Relaxed structures: Pm-3m VIr3(110) on P63/mmc AuSn(0001)

4 cells of VIr3(110) on 5 of AuSn(0001), with [001] along [1-100]; the film is strained by +0.8% and −1.2% in the plane and +0.4% along its normal. The learned potential PET-MAD placed the film on the substrate, for up to three pairs of terminations. DFT then relaxed up to 6 Å on each side of the interface, with the rest of the substrate held and the rest of the film rigid, and the same atoms of each slab alone.

The interface (25 Au, 60 Ir, 25 Sn and 20 V atoms), relaxed in r2SCAN+rVV10:
130
Lattice="0 7.5072 0 -10.8357 -3.7536 0 0 0 40.32" pbc="T T F"
Au -8.675 -0.011 7.169
Au -4.34 -0.011 7.169
Au -6.508 3.743 7.169
Au -2.173 3.743 7.169
Au -0.006 7.496 7.169
Sn -8.673 -2.51 8.341
Sn -6.506 1.244 8.341
Sn -2.172 1.244 8.341
Sn -4.339 4.998 8.341
Sn -0.005 4.998 8.341
Au -10.833 -3.75 9.979
Au -8.666 0.003 9.979
Au -4.332 0.003 9.979
Au -6.499 3.757 9.979
Au -2.164 3.757 9.979
Sn -10.834 -1.25 11.337
Sn -6.499 -1.25 11.337
Sn -8.666 2.504 11.337
Sn -4.332 2.504 11.337
Sn -2.165 6.258 11.337
Au -8.669 0 12.778
Au -4.334 0 12.778
Au 0 0 12.778
Au -6.501 3.754 12.778
Au -2.167 3.754 12.778
Sn -8.669 -2.502 14.174
Sn -6.501 1.251 14.174
Sn -2.167 1.251 14.174
Sn -4.334 5.005 14.174
Sn 0 5.005 14.174
Au -2.204 3.702 15.544
Au -8.666 -0.04 15.605
Au -4.384 -0.045 15.571
Au -10.81 3.708 15.578
Au -6.553 3.721 15.651
Sn -2.187 6.267 16.83
Sn -10.829 -1.252 16.872
Sn -4.374 2.504 16.916
Sn -6.544 -1.289 16.979
Sn -8.667 2.473 16.978
Au -4.424 0.079 18.35
Au -2.112 3.862 18.282
Au -0.036 0.122 18.364
Au -8.657 0.09 18.473
Au -6.432 3.884 18.563
Sn -2.265 1.371 19.493
Sn -0.103 5.14 19.59
Sn -8.813 -2.39 19.671
Sn -6.458 1.376 19.702
Sn -4.038 5.161 19.666
Ir -7.726 -0.424 21.242
Ir -4.94 -0.358 21.204
Ir -7.67 3.312 21.246
Ir -4.985 3.268 21.244
Ir -10.386 3.393 21.205
Ir -2.268 3.405 21.171
Ir -10.334 -0.504 21.276
Ir -2.28 -0.513 21.281
V -9.05 1.47 22.399
V -3.578 1.46 22.427
Ir -6.304 5.217 22.55
V -3.644 5.191 22.543
V -9.008 -2.332 22.564
Ir -6.343 1.43 22.639
Ir -0.955 1.452 22.576
Ir -0.86 5.192 22.596
Ir -7.672 -0.45 23.912
Ir -10.399 -0.447 23.922
Ir -4.966 -0.436 23.896
Ir -2.249 -0.446 23.923
Ir -10.386 3.338 23.889
Ir -7.676 3.33 23.905
Ir -4.974 3.323 23.905
Ir -2.265 3.334 23.877
Ir -9.034 1.443 25.242
V -6.323 1.443 25.206
Ir -3.612 1.444 25.244
V -0.903 1.444 25.169
V -6.324 5.199 25.153
V -0.907 5.193 25.18
Ir -9.033 -2.317 25.263
Ir -3.616 5.192 25.255
Ir -10.387 -0.436 26.577
Ir -7.679 -0.435 26.576
Ir -4.969 -0.436 26.577
Ir -2.261 -0.435 26.576
Ir -10.387 3.318 26.577
Ir -7.679 3.319 26.576
Ir -4.969 3.318 26.577
Ir -2.261 3.319 26.576
V -9.033 -2.312 27.925
V -9.033 1.442 27.925
Ir -6.325 1.443 27.925
V -3.615 1.442 27.925
Ir -0.907 1.443 27.925
Ir -6.325 5.197 27.925
V -3.615 5.195 27.925
Ir -0.907 5.197 27.925
Ir -10.389 -0.435 29.275
Ir -7.679 -0.435 29.274
Ir -4.971 -0.435 29.275
Ir -2.261 -0.435 29.274
Ir -10.389 3.319 29.275
Ir -7.679 3.319 29.274
Ir -4.971 3.319 29.275
Ir -2.261 3.319 29.274
Ir -9.033 -2.31 30.619
Ir -9.033 1.443 30.619
V -6.323 1.442 30.614
Ir -3.615 1.443 30.619
V -0.905 1.442 30.614
V -6.323 5.196 30.614
Ir -3.615 5.197 30.619
V -0.905 5.196 30.614
Ir -10.38 -0.435 32.035
Ir -7.688 -0.435 32.04
Ir -4.962 -0.435 32.035
Ir -2.27 -0.435 32.04
Ir -10.38 3.318 32.035
Ir -7.688 3.318 32.04
Ir -4.962 3.318 32.035
Ir -2.27 3.318 32.04
V -9.034 -2.312 33.091
V -9.034 1.442 33.091
V -3.616 1.442 33.091
V -3.616 5.195 33.091
Ir -6.324 1.444 33.189
Ir -0.906 1.444 33.189
Ir -6.324 5.197 33.189
Ir -0.906 5.197 33.189

The strained slab of Pm-3m VIr3(110) alone (60 Ir and 20 V atoms), relaxed in r2SCAN+rVV10:
80
Lattice="0 7.5072 0 -10.8357 -3.7536 0 0 0 25.6" pbc="T T F"
Ir -8.866 -2.294 6.855
Ir -8.866 1.46 6.855
Ir -6.275 1.463 6.855
Ir -3.448 1.46 6.855
Ir -0.857 1.464 6.855
Ir -6.275 5.217 6.855
Ir -3.448 5.213 6.855
Ir -0.857 5.217 6.855
V -7.571 -0.415 8.003
V -2.153 -0.415 8.003
V -7.571 3.338 8.003
V -2.153 3.338 8.003
Ir -10.279 -0.415 8.112
Ir -4.861 -0.415 8.112
Ir -10.279 3.339 8.112
Ir -4.861 3.339 8.112
Ir -8.936 -2.289 9.467
Ir -8.936 1.464 9.467
Ir -6.205 1.459 9.467
Ir -3.518 1.464 9.467
Ir -0.787 1.459 9.467
Ir -6.205 5.213 9.467
Ir -3.518 5.218 9.467
Ir -0.787 5.213 9.467
V -10.28 -0.415 10.759
Ir -7.571 -0.415 10.824
V -4.862 -0.415 10.759
Ir -2.153 -0.415 10.824
V -10.28 3.338 10.759
Ir -7.571 3.339 10.824
V -4.862 3.338 10.759
Ir -2.153 3.339 10.824
Ir -8.925 -2.293 12.134
Ir -8.925 1.461 12.134
Ir -6.216 1.462 12.133
Ir -3.507 1.461 12.134
Ir -0.799 1.462 12.133
Ir -6.216 5.216 12.133
Ir -3.507 5.215 12.134
Ir -0.799 5.216 12.133
Ir -10.28 -0.414 13.482
V -7.571 -0.415 13.482
Ir -4.862 -0.414 13.482
V -2.153 -0.415 13.482
Ir -10.28 3.34 13.482
V -7.571 3.338 13.482
Ir -4.862 3.34 13.482
V -2.153 3.338 13.482
Ir -8.927 -2.292 14.832
Ir -8.927 1.462 14.832
Ir -6.217 1.462 14.831
Ir -3.509 1.462 14.832
Ir -0.799 1.462 14.831
Ir -6.217 5.215 14.831
Ir -3.509 5.215 14.832
Ir -0.799 5.215 14.831
V -10.279 -0.414 16.171
Ir -7.571 -0.413 16.176
V -4.861 -0.414 16.171
Ir -2.153 -0.413 16.176
V -10.279 3.339 16.171
Ir -7.571 3.34 16.176
V -4.861 3.339 16.171
Ir -2.153 3.34 16.176
Ir -8.918 -2.292 17.591
Ir -8.918 1.461 17.591
Ir -6.226 1.461 17.596
Ir -3.5 1.461 17.591
Ir -0.808 1.461 17.596
Ir -6.226 5.215 17.596
Ir -3.5 5.215 17.591
Ir -0.808 5.215 17.596
V -7.572 -0.415 18.648
V -2.154 -0.415 18.648
V -7.572 3.339 18.648
V -2.154 3.338 18.648
Ir -10.279 -0.413 18.746
Ir -4.862 -0.413 18.746
Ir -10.279 3.34 18.746
Ir -4.862 3.34 18.746

The interface (25 Au, 60 Ir, 25 Sn and 20 V atoms), relaxed in r2SCAN+rVV10:
130
Lattice="0 7.5072 0 -10.8357 -3.7536 0 0 0 40.32" pbc="T T F"
Sn -8.675 -2.502 7.219
Sn -6.508 1.251 7.219
Sn -2.174 1.251 7.219
Sn -4.341 5.005 7.219
Sn -0.007 5.005 7.219
Au -8.675 0 8.405
Au -4.34 0 8.405
Au -0.006 0 8.405
Au -6.508 3.754 8.405
Au -2.173 3.754 8.405
Sn -6.504 -1.251 9.853
Sn -8.671 2.502 9.853
Sn -4.337 2.502 9.853
Sn -0.003 2.502 9.853
Sn -2.17 6.256 9.853
Au -8.671 -0.001 11.283
Au -4.337 -0.001 11.283
Au -0.003 -0.001 11.283
Au -6.504 3.753 11.283
Au -2.17 3.753 11.283
Sn -8.669 -2.502 12.691
Sn -6.501 1.251 12.691
Sn -2.167 1.251 12.691
Sn -4.334 5.005 12.691
Sn 0 5.005 12.691
Au -8.669 0 14.088
Au -4.334 0 14.088
Au 0 0 14.088
Au -6.501 3.754 14.088
Au -2.167 3.754 14.088
Sn -6.48 -1.24 15.495
Sn -8.685 2.501 15.498
Sn -4.317 2.504 15.477
Sn -0.023 2.49 15.492
Sn -2.166 6.155 15.512
Au -4.173 0.001 16.852
Au -0.129 -0.024 16.852
Au -8.68 0.054 16.902
Au -2.157 3.706 16.916
Au -6.449 3.823 16.908
Sn -8.777 -2.475 18.075
Sn -6.356 1.289 18.079
Sn -10.586 0.79 18.741
Sn -2.144 0.802 18.712
Sn -4.491 4.573 18.687
Au -4.648 -0.356 19.534
Au -10.49 3.393 19.532
Au -7.763 -0.435 19.615
Au -7.376 3.319 19.616
Au -2.14 3.371 19.613
Ir -8.912 -2.334 21.13
Ir -6.23 1.423 21.133
Ir -6.209 5.253 21.147
Ir -8.93 1.49 21.152
Ir -3.467 1.473 21.183
Ir -0.832 1.474 21.185
Ir -3.482 5.224 21.178
Ir -0.826 5.238 21.185
V -7.575 -0.405 22.339
V -7.562 3.358 22.342
V -2.154 -0.404 22.364
V -2.151 3.367 22.363
Ir -10.264 -0.415 22.469
Ir -4.848 -0.403 22.49
Ir -10.291 3.349 22.491
Ir -4.874 3.337 22.467
Ir -8.929 -2.282 23.816
Ir -8.93 1.469 23.82
Ir -6.213 1.466 23.813
Ir -3.515 1.479 23.838
Ir -0.789 1.47 23.839
Ir -6.209 5.216 23.819
Ir -3.519 5.217 23.838
Ir -0.785 5.21 23.839
V -10.278 -0.408 25.073
V -4.861 -0.407 25.081
V -10.277 3.348 25.08
V -4.865 3.344 25.071
Ir -7.569 -0.409 25.177
Ir -2.153 -0.41 25.172
Ir -7.572 3.345 25.178
Ir -2.151 3.345 25.193
Ir -8.924 -2.286 26.49
Ir -8.924 1.467 26.49
Ir -6.215 1.468 26.489
Ir -3.506 1.467 26.49
Ir -0.797 1.468 26.489
Ir -6.215 5.222 26.489
Ir -3.506 5.221 26.49
Ir -0.797 5.222 26.489
Ir -10.279 -0.408 27.838
V -7.57 -0.409 27.838
Ir -4.861 -0.408 27.838
V -2.152 -0.409 27.838
Ir -10.279 3.346 27.838
V -7.57 3.345 27.838
Ir -4.861 3.346 27.838
V -2.152 3.344 27.838
Ir -8.926 -2.286 29.188
Ir -8.926 1.468 29.188
Ir -6.216 1.468 29.187
Ir -3.508 1.468 29.188
Ir -0.798 1.468 29.187
Ir -6.216 5.221 29.187
Ir -3.508 5.222 29.188
Ir -0.798 5.221 29.187
V -10.278 -0.408 30.527
Ir -7.57 -0.407 30.532
V -4.86 -0.408 30.527
Ir -2.152 -0.407 30.532
V -10.278 3.345 30.527
Ir -7.57 3.346 30.532
V -4.86 3.345 30.527
Ir -2.152 3.346 30.532
Ir -8.916 -2.286 31.948
Ir -8.916 1.468 31.948
Ir -3.499 1.468 31.948
Ir -3.499 5.221 31.948
Ir -6.225 1.468 31.952
Ir -0.807 1.468 31.952
Ir -6.225 5.221 31.952
Ir -0.807 5.221 31.952
V -7.571 -0.409 33.004
V -2.153 -0.409 33.004
V -7.571 3.345 33.004
V -2.153 3.345 33.004
Ir -10.278 -0.407 33.102
Ir -4.861 -0.407 33.102
Ir -10.278 3.347 33.102
Ir -4.861 3.347 33.102

The interface (25 Au, 60 Ir, 25 Sn and 20 V atoms), relaxed in r2SCAN+rVV10:
130
Lattice="0 7.5072 0 -10.8357 -3.7536 0 0 0 40.32" pbc="T T F"
Sn -8.675 -2.502 7.252
Sn -6.508 1.251 7.252
Sn -2.174 1.251 7.252
Sn -4.341 5.005 7.252
Sn -0.007 5.005 7.252
Au -8.675 0 8.438
Au -4.34 0 8.438
Au -0.006 0 8.438
Au -6.508 3.754 8.438
Au -2.173 3.754 8.438
Sn -6.504 -1.251 9.886
Sn -8.671 2.502 9.886
Sn -4.337 2.502 9.886
Sn -0.003 2.502 9.886
Sn -2.17 6.256 9.886
Au -8.671 -0.001 11.315
Au -4.337 -0.001 11.315
Au -0.003 -0.001 11.315
Au -6.504 3.753 11.315
Au -2.17 3.753 11.315
Sn -8.669 -2.502 12.724
Sn -6.501 1.251 12.724
Sn -2.167 1.251 12.724
Sn -4.334 5.005 12.724
Sn 0 5.005 12.724
Au -8.669 0 14.12
Au -4.334 0 14.12
Au 0 0 14.12
Au -6.501 3.754 14.12
Au -2.167 3.754 14.12
Sn -8.666 2.462 15.538
Sn -4.305 2.451 15.461
Sn -0.01 2.554 15.495
Sn -2.189 6.288 15.494
Sn -6.551 -1.408 15.564
Au -10.816 -3.625 16.894
Au -8.582 -0.109 16.929
Au -4.538 -0.105 16.899
Au -6.428 3.511 16.933
Au -2.189 3.944 16.967
Sn -2.326 1.397 17.96
Sn -10.709 1.417 18.108
Sn -4.311 4.828 18.515
Sn -8.986 -2.745 18.695
Sn -6.474 0.957 18.694
Au -3.901 -0.151 19.594
Au -0.964 -0.24 19.599
Au -8.948 -0.149 19.642
Au -1.378 3.47 19.638
Au -6.658 3.597 19.627
Ir -10.499 -2.072 21.068
Ir -10.553 1.655 21.072
Ir -5.184 1.704 21.112
Ir -5.139 5.423 21.094
V -7.837 -2.079 21.243
V -2.506 1.649 21.181
V -7.873 1.711 21.242
V -2.484 5.442 21.195
Ir -1.098 3.539 22.343
Ir -9.199 -0.2 22.369
Ir -6.499 -0.213 22.379
Ir -3.821 -0.203 22.371
Ir -1.063 -0.195 22.357
Ir -9.227 3.535 22.38
Ir -3.796 3.534 22.36
Ir -6.506 3.566 22.376
V -10.566 1.669 23.749
Ir -2.438 1.676 23.735
Ir -2.445 5.43 23.723
V -10.568 -2.074 23.752
Ir -7.868 -2.077 23.763
Ir -7.854 1.677 23.755
V -5.146 1.672 23.776
V -5.154 5.423 23.771
Ir -9.22 -0.199 25.084
Ir -6.502 -0.204 25.084
Ir -3.801 -0.202 25.072
Ir -1.079 -0.204 25.063
Ir -9.216 3.549 25.082
Ir -6.497 3.552 25.085
Ir -3.797 3.553 25.079
Ir -1.081 3.552 25.074
Ir -10.569 -2.079 26.439
V -7.859 -2.081 26.439
Ir -10.569 1.674 26.439
V -7.859 1.673 26.439
Ir -5.151 1.674 26.439
V -2.441 1.673 26.439
Ir -5.151 5.428 26.439
V -2.441 5.426 26.439
Ir -9.214 -0.204 27.787
Ir -6.504 -0.205 27.788
Ir -3.796 -0.204 27.787
Ir -1.087 -0.205 27.788
Ir -9.214 3.55 27.787
Ir -6.504 3.549 27.788
Ir -3.796 3.55 27.787
Ir -1.087 3.549 27.788
Ir -7.859 -2.08 29.113
Ir -7.859 1.674 29.113
Ir -2.442 1.674 29.113
Ir -2.442 5.428 29.113
V -10.566 -2.082 29.167
V -10.566 1.672 29.167
V -5.148 1.672 29.167
V -5.148 5.425 29.167
Ir -9.219 -0.206 30.457
Ir -6.499 -0.204 30.458
Ir -3.801 -0.206 30.457
Ir -1.081 -0.204 30.458
Ir -9.219 3.548 30.457
Ir -6.499 3.55 30.458
Ir -3.801 3.548 30.457
Ir -1.081 3.55 30.458
Ir -10.566 -2.08 31.798
Ir -10.566 1.674 31.798
Ir -5.149 1.674 31.798
Ir -5.149 5.428 31.798
V -7.855 -2.08 31.934
V -7.855 1.673 31.934
V -2.437 1.673 31.934
V -2.437 5.427 31.934
Ir -9.155 -0.203 33.065
Ir -6.556 -0.205 33.069
Ir -3.737 -0.204 33.065
Ir -1.138 -0.205 33.069
Ir -6.556 3.548 33.069
Ir -1.138 3.548 33.069
Ir -9.155 3.55 33.065
Ir -3.737 3.55 33.065

The strained slab of Pm-3m VIr3(110) alone (60 Ir and 20 V atoms), relaxed in r2SCAN+rVV10:
80
Lattice="0 7.5072 0 -10.8357 -3.7536 0 0 0 25.6" pbc="T T F"
Ir -10.571 -2.111 6.853
Ir -10.57 1.643 6.853
Ir -5.153 1.643 6.853
Ir -5.153 5.397 6.853
V -7.859 -2.111 6.963
V -7.859 1.643 6.963
V -2.442 1.643 6.963
V -2.442 5.397 6.963
Ir -9.204 -0.235 7.986
Ir -6.518 -0.233 7.986
Ir -3.787 -0.235 7.986
Ir -1.101 -0.233 7.985
Ir -9.204 3.519 7.986
Ir -6.519 3.521 7.985
Ir -3.786 3.518 7.986
Ir -1.101 3.521 7.985
V -10.569 -2.11 9.441
Ir -7.862 -2.11 9.415
V -10.569 1.643 9.441
Ir -7.862 1.643 9.415
V -5.151 1.643 9.441
Ir -2.444 1.643 9.415
V -5.151 5.397 9.441
Ir -2.444 5.397 9.415
Ir -9.218 -0.235 10.764
Ir -6.505 -0.232 10.765
Ir -3.8 -0.235 10.764
Ir -1.087 -0.232 10.765
Ir -9.218 3.519 10.764
Ir -6.505 3.521 10.765
Ir -3.8 3.519 10.764
Ir -1.087 3.521 10.765
Ir -10.57 -2.11 12.118
V -7.861 -2.111 12.119
Ir -10.57 1.644 12.118
V -7.861 1.642 12.119
Ir -5.152 1.644 12.118
V -2.443 1.642 12.119
Ir -5.152 5.397 12.118
V -2.443 5.396 12.119
Ir -9.215 -0.234 13.467
Ir -6.506 -0.235 13.468
Ir -3.797 -0.234 13.467
Ir -1.088 -0.235 13.468
Ir -9.215 3.52 13.467
Ir -6.506 3.519 13.468
Ir -3.797 3.52 13.467
Ir -1.088 3.519 13.468
V -10.567 -2.112 14.847
Ir -7.861 -2.11 14.792
V -10.567 1.642 14.847
Ir -7.861 1.644 14.792
V -5.149 1.642 14.847
Ir -2.443 1.644 14.792
V -5.149 5.395 14.847
Ir -2.443 5.397 14.792
Ir -9.22 -0.236 16.137
Ir -6.5 -0.234 16.138
Ir -3.803 -0.236 16.137
Ir -1.082 -0.234 16.138
Ir -9.22 3.518 16.137
Ir -6.5 3.52 16.138
Ir -3.803 3.518 16.137
Ir -1.082 3.52 16.138
Ir -10.568 -2.11 17.477
Ir -10.568 1.644 17.477
Ir -5.15 1.644 17.477
Ir -5.15 5.397 17.477
V -7.856 -2.111 17.614
V -7.856 1.643 17.614
V -2.438 1.643 17.614
V -2.438 5.397 17.614
Ir -9.156 -0.234 18.745
Ir -6.557 -0.235 18.748
Ir -3.739 -0.234 18.745
Ir -1.139 -0.235 18.748
Ir -9.156 3.52 18.745
Ir -6.557 3.518 18.748
Ir -3.739 3.52 18.745
Ir -1.139 3.518 18.748
